Relaxed point defects in Ga2SiTe (P-3m1)

Each is one defect in a periodic cell, named by the atoms that it adds and removes. Nearby atoms may have rearranged, and its site needn't be the most stable one. Unless it was free, the lattice is the bulk crystal's, which may come from another functional.

One Te vacancy (Ga28Si14Te13), relaxed in r2SCAN+rVV10:
55
Lattice="-8.2025 -7.1036 0 10.2531 -3.5518 0 0 0 14.0181" pbc="T T T"
Ga 0.024 -9.464 1.166
Ga -6.171 -5.903 1.166
Ga -2.079 -5.92 1.183
Ga 2.045 -5.944 1.166
Ga 6.166 -5.895 1.183
Ga 0.015 -2.392 1.183
Ga 4.101 -2.368 1.188
Si -2.04 -8.291 1.603
Si -0.009 -4.761 1.612
Si -4.119 -4.716 1.612
Si 4.093 -4.743 1.603
Si 8.229 -4.73 1.612
Si 2.048 -1.173 1.603
Si 2.051 -8.288 1.777
Ga -2.044 -8.275 4.015
Ga -0.009 -4.755 4.023
Ga -4.113 -4.718 4.023
Ga 4.108 -4.748 4.015
Ga 8.223 -4.734 4.023
Ga 2.037 -1.184 4.015
Ga 2.051 -8.288 4.155
Te -0.02 -9.479 5.317
Te -6.135 -5.933 5.317
Te -2.068 -5.916 5.287
Te 2.054 -5.898 5.317
Te 6.163 -5.906 5.287
Te 0.006 -2.384 5.287
Te 4.101 -2.368 5.258
Te -1.942 -8.335 8.806
Te 0.039 -4.857 8.795
Te 4.006 -4.806 8.806
Te -4.226 -4.709 8.795
Te 8.288 -4.641 8.795
Te 2.037 -1.067 8.806
Ga 0.436 -9.235 9.985
Ga 3.678 -9.212 9.985
Ga 2.037 -6.416 9.985
Ga -2.118 -5.933 9.959
Ga 6.174 -5.855 9.959
Ga 0.045 -2.42 9.959
Ga 4.101 -2.368 9.986
Si 0.04 -9.45 12.409
Si 2.049 -5.965 12.409
Si -6.191 -5.896 12.409
Si -2.08 -5.917 12.378
Si 6.169 -5.896 12.378
Si 0.012 -2.395 12.378
Si 4.101 -2.368 12.4
Ga -2.034 -8.29 12.695
Ga -0.004 -4.77 12.709
Ga -4.129 -4.716 12.709
Ga 4.091 -4.749 12.695
Ga 8.234 -4.722 12.709
Ga 2.044 -1.168 12.695
Ga 2.051 -8.288 13.175
